Relaxed structures from a DFT study of these cases:
- Mo(CO)6 adsorbed on a full inhibitor layer of butyltrihydroxysilane (bound by Si(nBu)(OH)3 + NH2* → SiC4H11O3* + NH3; 3.4 per nm²) on amorphous Si3N4 with 4.3 NH2 and 4.3 NH per nm²
- the reaction [C4H11O3Si]* + Mo(CO)6 → [C4H11O3Si]Mo(CO)5* + CO at a full inhibitor layer of butyltrihydroxysilane (bound by Si(nBu)(OH)3 + NH2* → SiC4H11O3* + NH3; 3.4 per nm²) on amorphous Si3N4 with 4.3 NH2 and 4.3 NH per nm²
- the reaction Mo(CO)6 → Mo(CO)5* + CO at a full inhibitor layer of butyltrihydroxysilane (bound by Si(nBu)(OH)3 + NH2* → SiC4H11O3* + NH3; 3.4 per nm²) on amorphous Si3N4 with 4.3 NH2 and 4.3 NH per nm²
- the reaction Mo(CO)6 → MoC6O6(NH2)* (in which the surface's Si-N bond parts, with what it took from the surface in brackets) at a full inhibitor layer of butyltrihydroxysilane (bound by Si(nBu)(OH)3 + NH2* → SiC4H11O3* + NH3; 3.4 per nm²) on amorphous Si3N4 with 4.3 NH2 and 4.3 NH per nm²
- Mo(CO)6 adsorbed on a full inhibitor layer of butyltrihydroxysilane (bound by Si(nBu)(OH)3 + NH2* → SiC4H11O3* + NH3; 3.4 per nm²), less one molecule per cell, on amorphous Si3N4 with 4.3 NH2 and 4.3 NH per nm²
- the reaction [C4H11O3Si]* + Mo(CO)6 → [C4H11O3Si]Mo(CO)5* + CO at a full inhibitor layer of butyltrihydroxysilane (bound by Si(nBu)(OH)3 + NH2* → SiC4H11O3* + NH3; 3.4 per nm²), less one molecule per cell, on amorphous Si3N4 with 4.3 NH2 and 4.3 NH per nm²
- the reaction Mo(CO)6 → Mo(CO)5* + CO at a full inhibitor layer of butyltrihydroxysilane (bound by Si(nBu)(OH)3 + NH2* → SiC4H11O3* + NH3; 3.4 per nm²), less one molecule per cell, on amorphous Si3N4 with 4.3 NH2 and 4.3 NH per nm²
- the reaction Mo(CO)6 → MoC6O6(NH2)* (in which the surface's Si-N bond parts, with what it took from the surface in brackets) at a full inhibitor layer of butyltrihydroxysilane (bound by Si(nBu)(OH)3 + NH2* → SiC4H11O3* + NH3; 3.4 per nm²), less one molecule per cell, on amorphous Si3N4 with 4.3 NH2 and 4.3 NH per nm²

They can include metastable forms and reference structures, such as a clean host or a free molecule. Learned potentials proposed many of the starting structures, and made any amorphous part.

A slab (C16H64N42O12Si35), relaxed in r2SCAN+rVV10 with the first 39 atoms held:
169
Lattice="10.7284 0 0 0.5929 10.8538 0 0 0 27.5" pbc="T T F"
H 2.188 4.547 6
H 5.754 2.33 6.18
H 10.494 4.261 6.169
H 3.997 7.335 6.398
H 6.981 8.052 6.417
H 3.483 2.948 6.589
H 6.258 10.457 6.727
H 5.228 4.859 6.786
Si 1.007 4.577 6.898
H 1.956 8.568 7.009
H 10.335 1.802 7.178
N 3.734 6.919 7.282
Si 5.192 1.868 7.478
N 3.711 2.662 7.536
N 8.811 6.255 7.483
H 2.967 10.382 7.474
N 5.474 0.144 7.553
H 8.732 0.884 7.605
H 11.187 8.916 7.608
N 0.959 6.191 7.706
Si 7.428 7.49 7.714
N 8.138 0.096 7.828
Si 4.791 5.75 7.882
Si 2.231 7.385 7.867
N 10.335 8.554 8.019
N 1.193 3.546 8.275
Si 10.277 6.88 8.401
N 3.258 10.443 8.433
Si 10.619 2.415 8.501
N 6.178 6.616 8.522
Si 6.697 0.455 8.707
N 6.376 2.136 8.839
Si 2.889 3.427 8.774
Si 9.291 9.658 8.783
Si 8.696 4.95 8.914
N 7.897 8.588 8.904
N 9.094 3.269 8.985
N 3.942 4.813 9.137
N 2.371 7.853 9.543
N 0.55 1.146 9.55
Si 2.267 0.798 9.616
Si 3.479 9.259 9.632
Si 7.489 3.031 9.846
N 9.783 5.975 9.785
N 7.275 4.748 9.895
N 3.082 2.268 10.004
N 4.979 8.638 9.986
Si 6.627 8.938 10.014
Si 6.413 6.2 10.221
N 7.103 10.539 10.332
N 9.648 10.549 10.288
Si 3.932 5.064 10.831
N 3.402 10.553 10.816
Si 10.521 0.291 10.876
Si 2.003 7.046 11.092
N 5 6.269 11.225
N 6.925 7.649 11.169
N 2.315 5.324 11.298
Si 10.033 5.75 11.443
N 7.75 2.461 11.47
Si 8.435 10.333 11.479
Si 3.643 2.446 11.64
Si 4.806 7.943 11.623
N 0.971 9.697 11.574
N 4.65 3.78 11.658
N 0.41 7.045 11.706
N 10.509 4.111 11.781
N 3.081 7.982 12.137
N 4.727 1.244 12.195
N 10.452 1.368 12.246
Si 9.401 2.793 12.293
Si 10.657 8.558 12.334
N 8.998 8.845 12.258
Si 4.348 10.706 12.275
Si 1.413 4.249 12.372
Si 6.431 1.726 12.53
N 8.722 6.045 12.502
Si 7.946 7.532 12.546
N 2.196 2.702 12.583
H 4.965 4.087 12.575
N 5.194 9.277 12.689
Si 2.153 9.35 12.781
N 7.294 0.294 12.863
H 6.116 9.448 13.062
Si 1.227 1.41 13.218
H 8.565 5.332 13.216
N 2.895 10.827 13.321
H 3.541 6.593 13.747
N 0.872 8.733 13.82
H 8.099 10.765 13.778
O 6.269 2.65 13.86
N 9.024 3.312 13.882
O 1.285 4.928 13.857
O 7.182 7.715 13.968
H 9.851 3.575 14.408
O 3.685 5.896 14.409
H 1.012 7.907 14.388
H 8.43 2.743 14.468
O 0.747 1.715 14.738
H 11.099 9.797 15.019
Si 2.311 5.29 15.089
O 4.337 1.826 15.393
Si 5.878 2.433 15.441
H 3.073 10.709 15.352
Si 7.453 8.243 15.491
O 8.183 9.725 15.49
H 3.152 3.232 15.576
H 5.23 9.157 15.722
H 9.143 9.877 15.653
H 5.399 4.788 15.778
O 10.814 10.422 15.755
H 7.015 0.477 15.944
O 2.693 3.992 15.974
H 0.429 6.593 15.999
Si 0.622 0.731 16.053
H 3.976 1.301 16.117
O 8.465 7.134 16.148
H 1.938 7.498 16.063
O 2.117 0.053 16.237
O 6.909 1.418 16.175
H 7.042 4.391 16.236
C 1.497 6.508 16.242
H 5.28 7.49 16.223
C 6.003 4.046 16.312
C 5.817 8.442 16.315
H 8.823 7.309 17.022
H 9.894 2.09 17.437
C 0.167 1.661 17.568
H 0.861 2.505 17.664
C 1.65 6.213 17.739
H 4.536 3.626 17.845
C 5.574 3.974 17.782
C 5.874 8.901 17.777
H 3.823 9.531 17.819
H 6.326 9.899 17.83
H 5.087 6.05 17.908
H 1.156 5.267 17.988
H 2.708 6.064 17.982
H 6.187 3.24 18.317
H 1.557 8.284 18.303
H 6.712 5.674 18.435
H 10.75 7.455 18.401
H 6.533 8.24 18.357
C 4.5 8.936 18.44
C 5.674 5.324 18.48
H 4.09 7.92 18.455
C 1.094 7.338 18.606
H 10.81 10.816 18.725
C 0.204 0.787 18.828
H 1.192 0.319 18.925
C 5.19 5.295 19.922
C 4.532 9.497 19.854
H 4.879 10.534 19.856
H 9.638 2.029 20.01
H 4.145 4.978 19.976
C 10.624 1.559 20.106
C 1.314 7.106 20.094
H 0.617 2.377 20.211
H 2.381 7.025 20.315
H 3.541 9.478 20.312
H 0.838 6.179 20.425
H 5.262 6.279 20.39
H 5.778 4.596 20.522
H 5.206 8.924 20.497
H 0.911 7.924 20.694
C 10.66 0.672 21.343
H 10.513 10.726 21.27
H 0.913 0.205 21.457
H 10.451 1.236 22.253

A slab (C21H64MoN42O17Si35), relaxed in r2SCAN+rVV10 with the first 39 atoms held:
180
Lattice="10.7284 0 0 0.5929 10.8538 0 0 0 32.5" pbc="T T F"
H 2.188 4.547 6
H 5.754 2.33 6.18
H 10.494 4.261 6.169
H 3.997 7.335 6.398
H 6.981 8.052 6.418
H 3.483 2.948 6.589
H 6.258 10.457 6.727
H 5.228 4.859 6.786
Si 1.007 4.577 6.898
H 1.956 8.568 7.009
H 10.335 1.802 7.179
N 3.734 6.919 7.282
Si 5.192 1.868 7.478
N 3.711 2.662 7.536
N 8.811 6.255 7.483
H 2.967 10.382 7.474
N 5.474 0.144 7.553
H 8.732 0.884 7.606
H 11.187 8.916 7.608
N 0.959 6.191 7.706
Si 7.428 7.49 7.714
N 8.138 0.096 7.828
Si 4.791 5.75 7.882
Si 2.231 7.385 7.867
N 10.335 8.554 8.019
N 1.193 3.546 8.275
Si 10.277 6.88 8.401
N 3.258 10.443 8.433
Si 10.619 2.415 8.501
N 6.178 6.616 8.522
Si 6.697 0.455 8.707
N 6.376 2.136 8.839
Si 2.889 3.427 8.774
Si 9.291 9.658 8.783
Si 8.696 4.95 8.914
N 7.897 8.588 8.904
N 9.094 3.269 8.985
N 3.942 4.813 9.137
N 2.371 7.853 9.543
Si 2.268 0.801 9.612
N 0.552 1.151 9.556
Si 3.477 9.26 9.633
N 9.781 5.984 9.786
Si 7.481 3.031 9.861
N 7.275 4.749 9.899
N 3.103 2.262 9.992
N 4.975 8.634 9.984
Si 6.623 8.935 10.009
Si 6.415 6.204 10.222
N 7.104 10.535 10.33
N 9.651 10.548 10.284
Si 3.934 5.072 10.828
N 3.402 10.56 10.814
Si 10.521 0.291 10.883
Si 2.003 7.055 11.099
N 5.003 6.272 11.235
N 6.931 7.648 11.163
N 2.321 5.332 11.296
Si 10.033 5.753 11.443
N 7.727 2.472 11.503
Si 8.441 10.304 11.467
Si 3.658 2.447 11.626
N 4.663 3.784 11.65
Si 4.799 7.949 11.628
N 0.968 9.697 11.584
N 10.504 4.103 11.743
N 0.415 7.043 11.725
N 3.077 7.996 12.144
N 4.734 1.252 12.214
N 10.444 1.373 12.25
Si 9.398 2.804 12.29
Si 1.407 4.241 12.339
N 9.007 8.826 12.254
Si 4.344 10.714 12.271
Si 10.665 8.554 12.364
N 2.2 2.704 12.53
N 8.722 6.038 12.503
Si 7.946 7.525 12.545
Si 6.441 1.681 12.575
H 4.996 4.086 12.559
N 5.202 9.292 12.671
Si 2.148 9.368 12.796
N 7.291 0.24 12.852
H 6.145 9.492 12.975
Si 1.235 1.437 13.199
H 8.585 5.318 13.216
N 2.897 10.846 13.321
O 1.243 4.891 13.814
N 0.873 8.775 13.845
H 8.139 10.74 13.768
N 9.007 3.35 13.866
O 7.16 7.708 13.949
O 6.331 2.45 14.018
H 3.039 6.885 13.961
H 8.281 2.886 14.389
H 9.819 3.513 14.45
H 1.047 8.004 14.482
O 0.787 1.839 14.699
O 2.975 6.564 14.876
H 11.16 9.971 15.093
Si 1.848 5.419 15.235
H 4.95 9.302 15.235
H 3.111 10.747 15.331
O 4.116 2.128 15.401
Si 5.713 2.413 15.545
H 5.66 4.822 15.532
Si 7.159 8.321 15.468
O 8.006 9.761 15.48
H 3.071 3.529 15.678
H 4.888 7.647 15.714
H 10.568 6.785 15.811
H 8.931 9.783 15.78
O 10.953 10.598 15.834
H 3.596 1.45 15.885
C 5.403 8.591 15.935
H 6.715 0.394 16.065
Si 0.749 0.922 16.07
O 2.521 4.221 16.088
O 2.287 0.3 16.189
C 6.027 4.084 16.262
H 7.115 4.236 16.315
C 0.463 6.028 16.3
H 10.524 5.158 16.411
O 6.42 1.235 16.483
O 8.018 7.356 16.451
H 7.574 6.685 16.979
H 3.009 9.02 17.195
H 0.723 2.973 17.329
C 5.143 9.001 17.387
C 0.394 1.951 17.544
H 4.29 4.329 17.52
H 5.284 10.083 17.496
C 5.378 4.334 17.626
H 5.525 6.465 17.631
H 1.313 7.514 17.622
H 10.035 1.989 17.665
C 0.886 6.509 17.698
H 3.652 7.533 17.852
C 3.756 8.622 17.885
H 5.882 8.536 18.044
H 1.685 5.864 18.086
H 5.621 3.515 18.302
C 5.805 5.635 18.286
H 9.679 7.181 18.335
H 6.898 5.645 18.396
O 10.156 9.868 18.497
C 9.309 10.639 18.528
H 2.135 1.521 18.749
C 7.91 2.759 18.727
H 10.039 5.513 18.743
C 10.468 6.518 18.701
C 1.046 1.457 18.844
O 8.405 3.794 18.772
H 0.823 0.398 19
Mo 7.068 0.919 18.962
C 3.487 9.132 19.293
H 3.621 10.216 19.344
H 4.087 5.829 19.594
H 2.467 8.912 19.609
C 5.326 1.687 19.692
C 5.178 5.82 19.66
C 7.021 9.985 19.691
H 0.939 3.281 19.981
H 4.164 8.679 20.019
C 0.596 2.243 20.071
H 10.232 2.287 20.084
H 5.498 6.752 20.125
C 10.896 6.943 20.098
H 0.533 7.971 20.103
O 4.371 2.05 20.211
H 5.462 5 20.324
O 6.817 9.038 20.305
H 0.968 6.302 20.478
C 7.783 1.051 20.757
H 10.064 6.887 20.802
C 1.085 1.627 21.373
H 2.174 1.563 21.398
H 0.688 0.616 21.492
O 8.221 1.152 21.818
H 0.761 2.211 22.236

A slab (C18H55MoN43O15Si34), relaxed in r2SCAN+rVV10 with the first 39 atoms held:
166
Lattice="10.7284 0 0 0.5929 10.8538 0 0 0 30" pbc="T T F"
H 2.188 4.547 6
H 5.754 2.33 6.18
H 10.494 4.261 6.169
H 3.997 7.335 6.398
H 6.981 8.052 6.417
H 3.483 2.948 6.589
H 6.258 10.457 6.727
H 5.228 4.859 6.786
Si 1.007 4.577 6.898
H 1.956 8.568 7.009
H 10.335 1.802 7.178
N 3.734 6.919 7.282
Si 5.192 1.868 7.478
N 3.711 2.662 7.536
N 8.811 6.255 7.483
H 2.967 10.382 7.474
N 5.474 0.144 7.553
H 8.732 0.884 7.606
H 11.187 8.916 7.608
N 0.959 6.191 7.706
Si 7.428 7.49 7.714
N 8.138 0.096 7.828
Si 4.791 5.75 7.882
Si 2.231 7.385 7.867
N 10.335 8.554 8.019
N 1.193 3.546 8.275
Si 10.277 6.88 8.401
N 3.258 10.443 8.433
Si 10.619 2.415 8.501
N 6.178 6.616 8.522
Si 6.697 0.455 8.707
N 6.376 2.136 8.839
Si 2.889 3.427 8.774
Si 9.291 9.658 8.783
Si 8.696 4.95 8.914
N 7.897 8.588 8.904
N 9.094 3.269 8.985
N 3.942 4.813 9.137
N 2.371 7.853 9.543
Si 2.266 0.795 9.619
N 0.546 1.142 9.559
Si 3.484 9.261 9.632
Si 7.496 3.027 9.846
N 9.789 5.97 9.785
N 7.275 4.742 9.894
N 3.088 2.257 9.994
N 4.98 8.638 10.001
Si 6.637 8.931 10.03
Si 6.418 6.196 10.215
N 7.1 10.539 10.339
N 9.643 10.539 10.306
Si 3.921 5.08 10.822
N 3.417 10.555 10.822
Si 10.523 0.276 10.887
Si 1.973 7.048 11.088
N 6.976 7.614 11.125
N 5.002 6.272 11.227
N 2.296 5.326 11.275
Si 10.021 5.747 11.446
N 7.786 2.456 11.465
Si 8.422 10.359 11.509
Si 3.656 2.444 11.623
N 4.636 3.786 11.607
Si 4.764 7.934 11.616
N 0.967 9.683 11.593
N 0.387 7.048 11.72
N 10.497 4.105 11.789
N 3.055 7.964 12.147
N 4.73 1.269 12.258
N 10.48 1.35 12.266
Si 9.419 2.764 12.281
Si 1.414 4.231 12.339
N 8.972 8.862 12.311
Si 4.373 10.71 12.28
Si 10.637 8.559 12.368
N 2.2 2.689 12.549
H 5.073 4.04 12.487
N 8.717 6.044 12.512
Si 7.92 7.53 12.539
Si 6.447 1.774 12.58
N 5.242 9.28 12.618
Si 2.15 9.349 12.799
N 7.365 0.374 12.902
Si 1.26 1.402 13.219
H 8.573 5.356 13.243
N 2.916 10.816 13.331
H 5.776 9.188 13.467
H 3.38 6.795 13.718
O 1.321 4.89 13.835
N 0.868 8.747 13.846
H 7.926 10.704 13.773
N 6.219 2.866 13.863
N 9.046 3.211 13.911
O 7.087 7.642 13.934
H 6.927 3.532 14.131
H 5.343 2.961 14.355
H 9.864 3.583 14.384
O 3.604 6.179 14.441
H 8.668 2.468 14.489
H 1 7.96 14.471
O 0.878 1.766 14.772
H 10.942 9.901 14.91
Si 2.407 5.233 15.016
H 2.604 3.059 15.36
O 3.162 3.84 15.471
Si 7.471 8.041 15.489
O 7.978 9.592 15.526
O 4.79 0.579 15.592
O 10.63 10.584 15.579
H 3.041 10.656 15.587
H 8.909 9.842 15.684
H 5.119 8.376 15.824
H 0.523 6.483 15.872
Si 0.515 0.742 16.033
O 8.734 7.123 15.988
H 8.572 6.198 16.193
C 1.411 6.054 16.356
H 5.573 6.797 16.36
C 5.881 7.85 16.416
O 2.502 10.805 16.377
C 5.221 1.109 16.507
H 2.555 7.888 16.561
O 7.801 4.076 16.661
H 1.003 5.277 17.017
H 9.809 2.305 17.164
C 7.201 3.244 17.179
C 2.088 7.135 17.207
C 10.657 1.693 17.496
H 1.472 3.228 17.531
H 11.08 8.352 17.546
H 2.905 6.694 17.788
C 5.846 8.341 17.864
H 6.131 9.399 17.897
C 1.106 7.829 18.146
H 10.237 0.966 18.198
Mo 6.009 1.957 18.216
C 0.943 2.573 18.231
C 4.701 3.537 18.24
H 4.818 8.297 18.24
C 7.388 0.426 18.304
O 4.059 4.477 18.318
O 8.734 10.433 18.429
H 7.793 7.638 18.473
H 2.332 9.57 18.54
H 1.711 1.936 18.684
H 6.492 6.491 18.738
H 0.561 7.069 18.719
H 10.246 4.057 18.843
C 6.752 7.555 18.805
C 1.786 8.806 19.096
C 4.654 0.853 19.315
C 0.276 3.418 19.313
H 1.764 4.991 19.454
H 2.5 8.289 19.744
H 1.06 9.308 19.741
O 3.873 0.288 19.924
C 6.836 2.683 19.943
H 10.459 2.753 19.992
C 1.252 4.278 20.103
C 6.634 8.024 20.248
H 6.92 9.075 20.341
H 2.016 3.661 20.582
H 5.605 7.932 20.607
O 7.317 3.077 20.901
H 0.742 4.843 20.884
H 7.277 7.447 20.915

A slab (C18H55MoN43O15Si34), relaxed in r2SCAN+rVV10 with the first 39 atoms held:
166
Lattice="10.7284 0 0 0.5929 10.8538 0 0 0 30" pbc="T T F"
H 2.188 4.547 6
H 5.754 2.33 6.18
H 10.494 4.261 6.169
H 3.997 7.335 6.398
H 6.981 8.052 6.417
H 3.483 2.948 6.589
H 6.258 10.457 6.727
H 5.228 4.859 6.786
Si 1.007 4.577 6.898
H 1.956 8.568 7.009
H 10.335 1.802 7.178
N 3.734 6.919 7.282
Si 5.192 1.868 7.478
N 3.711 2.662 7.536
N 8.811 6.255 7.483
H 2.967 10.382 7.474
N 5.474 0.144 7.553
H 8.732 0.884 7.606
H 11.187 8.916 7.608
N 0.959 6.191 7.706
Si 7.428 7.49 7.714
N 8.138 0.096 7.828
Si 4.791 5.75 7.882
Si 2.231 7.385 7.867
N 10.335 8.554 8.019
N 1.193 3.546 8.275
Si 10.277 6.88 8.401
N 3.258 10.443 8.433
Si 10.619 2.415 8.501
N 6.178 6.616 8.522
Si 6.697 0.455 8.707
N 6.376 2.136 8.839
Si 2.889 3.427 8.774
Si 9.291 9.658 8.783
Si 8.696 4.95 8.914
N 7.897 8.588 8.904
N 9.094 3.269 8.985
N 3.942 4.813 9.137
N 2.371 7.853 9.543
Si 2.267 0.795 9.618
N 0.547 1.141 9.554
Si 3.485 9.261 9.631
Si 7.498 3.026 9.845
N 9.79 5.968 9.786
N 7.274 4.741 9.893
N 3.086 2.259 9.996
N 4.98 8.635 10.004
Si 6.638 8.929 10.032
Si 6.42 6.196 10.216
N 7.099 10.539 10.339
N 9.641 10.541 10.305
Si 3.922 5.081 10.822
N 3.423 10.556 10.818
Si 10.524 0.274 10.881
Si 1.972 7.05 11.091
N 6.985 7.61 11.12
N 5.005 6.272 11.233
N 2.3 5.329 11.286
Si 10.021 5.748 11.448
N 7.793 2.455 11.461
Si 8.421 10.362 11.508
Si 3.655 2.445 11.626
N 4.636 3.785 11.604
Si 4.756 7.933 11.618
N 0.97 9.68 11.579
N 0.386 7.049 11.722
N 10.503 4.11 11.802
N 3.053 7.963 12.151
N 4.732 1.272 12.263
N 10.485 1.348 12.259
Si 9.425 2.76 12.279
N 8.971 8.865 12.311
Si 4.378 10.71 12.277
Si 1.418 4.238 12.355
Si 10.636 8.563 12.365
H 5.098 4.029 12.474
N 8.714 6.044 12.512
Si 7.92 7.533 12.538
Si 6.451 1.779 12.578
N 2.201 2.692 12.558
N 5.25 9.28 12.612
Si 2.148 9.353 12.796
N 7.369 0.38 12.901
Si 1.263 1.395 13.217
H 8.579 5.361 13.249
N 2.922 10.815 13.325
H 5.748 9.173 13.483
H 3.275 6.834 13.823
N 0.861 8.767 13.838
H 7.908 10.703 13.767
N 6.233 2.883 13.85
N 9.055 3.196 13.913
O 1.337 4.896 13.856
O 7.087 7.649 13.936
H 6.959 3.535 14.108
H 5.356 3.017 14.332
H 9.873 3.569 14.384
H 8.685 2.446 14.486
H 1.004 7.993 14.476
O 3.364 6.423 14.702
O 0.882 1.746 14.77
H 10.86 9.933 14.878
H 2.885 3.013 15.139
Si 2.394 5.169 15.079
O 3.366 3.842 15.26
Si 7.523 8.055 15.478
O 7.921 9.637 15.524
O 10.538 10.629 15.527
H 2.96 10.555 15.634
H 8.844 9.932 15.663
O 4.588 0.953 15.806
O 8.879 7.222 15.877
Si 0.458 0.73 16.017
H 5.17 8.179 15.967
H 8.788 6.285 16.074
H 0.614 7.482 16.287
H 5.803 6.64 16.423
O 2.383 10.712 16.394
C 6.015 7.715 16.492
O 7.973 4.237 16.579
H 0.462 5.011 16.55
C 1.44 5.507 16.638
C 5.084 1.515 16.666
C 1.249 6.977 17.021
H 2.214 7.494 17.011
H 10.008 2.538 17.112
C 7.283 3.514 17.146
C 10.642 1.718 17.474
H 1.948 4.996 17.459
H 1.759 2.836 17.749
C 6.033 8.159 17.957
H 10.466 9.087 17.952
H 6.151 9.248 18.008
H 9.995 1.081 18.084
C 4.83 4.104 18.224
O 4.272 5.1 18.213
Mo 5.999 2.416 18.285
C 7.22 0.769 18.402
C 1.033 2.279 18.356
H 10.364 6.618 18.393
C 0.593 7.155 18.385
H 8.113 7.782 18.383
H 5.062 7.937 18.413
O 8.467 10.695 18.513
H 7.06 6.41 18.668
C 11.091 8.622 18.717
H 1.309 9.168 18.744
H 1.589 1.448 18.8
C 7.133 7.501 18.783
H 10.681 4.021 19
H 1.218 6.681 19.152
C 4.658 1.449 19.52
C 0.491 3.183 19.459
H 10.594 8.749 19.681
H 2.31 4.301 19.838
C 6.947 3.183 19.932
H 10.476 2.622 20.038
O 3.938 0.907 20.218
C 7.06 7.866 20.258
C 1.571 3.715 20.39
H 7.16 8.945 20.396
H 6.102 7.566 20.69
O 7.489 3.608 20.842
H 7.853 7.383 20.832
H 2.096 2.897 20.887
H 1.15 4.361 21.162

A slab (C18H55MoN43O15Si34), relaxed in r2SCAN+rVV10 with the first 39 atoms held:
166
Lattice="10.7284 0 0 0.5929 10.8538 0 0 0 30" pbc="T T F"
H 2.188 4.547 6
H 5.754 2.33 6.18
H 10.494 4.261 6.169
H 3.997 7.335 6.398
H 6.981 8.052 6.417
H 3.483 2.948 6.589
H 6.258 10.457 6.727
H 5.228 4.859 6.786
Si 1.007 4.577 6.898
H 1.956 8.568 7.009
H 10.335 1.802 7.178
N 3.734 6.919 7.282
Si 5.192 1.868 7.478
N 3.711 2.662 7.536
N 8.811 6.255 7.483
H 2.967 10.382 7.474
N 5.474 0.144 7.553
H 8.732 0.884 7.606
H 11.187 8.916 7.608
N 0.959 6.191 7.706
Si 7.428 7.49 7.714
N 8.138 0.096 7.828
Si 4.791 5.75 7.882
Si 2.231 7.385 7.867
N 10.335 8.554 8.019
N 1.193 3.546 8.275
Si 10.277 6.88 8.401
N 3.258 10.443 8.433
Si 10.619 2.415 8.501
N 6.178 6.616 8.522
Si 6.697 0.455 8.707
N 6.376 2.136 8.839
Si 2.889 3.427 8.774
Si 9.291 9.658 8.783
Si 8.696 4.95 8.914
N 7.897 8.588 8.904
N 9.094 3.269 8.985
N 3.942 4.813 9.137
N 2.371 7.853 9.543
Si 2.266 0.795 9.618
N 0.547 1.141 9.558
Si 3.483 9.262 9.632
Si 7.495 3.027 9.847
N 9.79 5.969 9.787
N 7.275 4.742 9.893
N 3.094 2.254 9.987
N 4.98 8.64 10.003
Si 6.637 8.932 10.031
Si 6.418 6.197 10.216
N 7.101 10.54 10.34
N 9.643 10.536 10.305
Si 3.92 5.081 10.821
N 3.416 10.555 10.822
Si 10.521 0.274 10.885
Si 1.97 7.051 11.09
N 6.978 7.614 11.125
N 5.001 6.274 11.226
N 2.294 5.328 11.272
N 7.783 2.458 11.466
Si 10.02 5.75 11.45
Si 8.423 10.359 11.51
Si 3.659 2.442 11.616
N 4.635 3.787 11.606
Si 4.761 7.935 11.616
N 0.965 9.685 11.6
N 0.386 7.05 11.728
N 10.495 4.109 11.8
N 3.052 7.965 12.149
N 4.73 1.266 12.253
N 10.473 1.352 12.259
Si 9.414 2.765 12.284
Si 1.417 4.229 12.336
N 8.972 8.863 12.312
Si 4.371 10.709 12.282
Si 10.636 8.562 12.378
N 2.198 2.684 12.528
H 5.069 4.039 12.489
N 8.713 6.045 12.513
Si 7.92 7.533 12.54
Si 6.443 1.772 12.582
N 5.243 9.279 12.618
Si 2.149 9.35 12.808
N 7.367 0.374 12.903
Si 1.259 1.4 13.201
H 8.57 5.357 13.244
N 2.914 10.819 13.333
H 5.75 9.178 13.484
H 3.388 6.794 13.697
O 1.354 4.881 13.838
H 7.933 10.704 13.774
N 6.208 2.853 13.871
N 9.036 3.212 13.916
O 7.096 7.649 13.941
N 0.867 8.751 13.859
H 6.907 3.528 14.139
H 5.323 2.96 14.346
H 9.861 3.56 14.394
O 3.633 6.186 14.421
H 8.638 2.473 14.488
H 0.999 7.954 14.473
O 0.867 1.795 14.737
Si 2.477 5.19 14.992
H 11.005 9.929 14.989
H 2.724 3.023 15.359
O 3.292 3.804 15.364
Si 7.498 8.029 15.495
O 8.028 9.573 15.542
O 4.787 0.457 15.572
H 8.953 9.819 15.725
O 10.691 10.605 15.659
H 3.055 10.769 15.823
H 5.214 8.555 15.928
H 0.62 6.372 16.009
O 8.75 7.089 15.987
Si 0.491 0.874 16.06
H 8.564 6.162 16.156
H 5.487 6.874 16.231
C 1.535 5.921 16.417
C 5.91 7.866 16.427
C 5.131 0.989 16.523
O 1.905 0.202 16.558
H 2.657 7.763 16.641
O 7.36 4.166 16.657
H 1.182 5.105 17.061
H 9.471 2.061 17.239
H 0.214 3.002 17.162
C 6.787 3.331 17.197
C 2.263 6.959 17.277
C 10.56 1.996 17.367
H 3.139 6.503 17.756
H 0.496 8.031 17.846
C 5.947 8.153 17.93
H 6.521 9.066 18.126
C 7.335 0.603 18.339
Mo 5.751 1.915 18.252
C 4.08 3.109 18.302
C 1.355 7.565 18.343
H 4.932 8.351 18.29
O 3.137 3.741 18.426
H 7.557 6.797 18.405
O 8.763 10.684 18.429
H 5.951 6.104 18.568
H 2.453 9.411 18.613
C 0.166 1.596 18.81
H 9.969 4.323 18.806
C 6.54 7.013 18.752
H 10.673 0.536 18.965
H 1.245 1.702 18.964
H 0.947 6.757 18.962
C 2.066 8.586 19.217
C 4.671 0.573 19.385
C 10.368 3.923 19.742
H 2.909 8.133 19.746
H 9.074 2.206 19.769
H 0.705 4.165 19.775
C 10.145 2.42 19.855
C 6.388 2.854 19.962
H 1.395 9.008 19.968
O 4.659 10.713 20.036
C 6.562 7.324 20.242
H 7.171 8.208 20.444
H 9.877 4.456 20.558
H 5.554 7.526 20.614
H 6.974 6.496 20.821
H 10.442 2.08 20.852
O 6.738 3.402 20.901
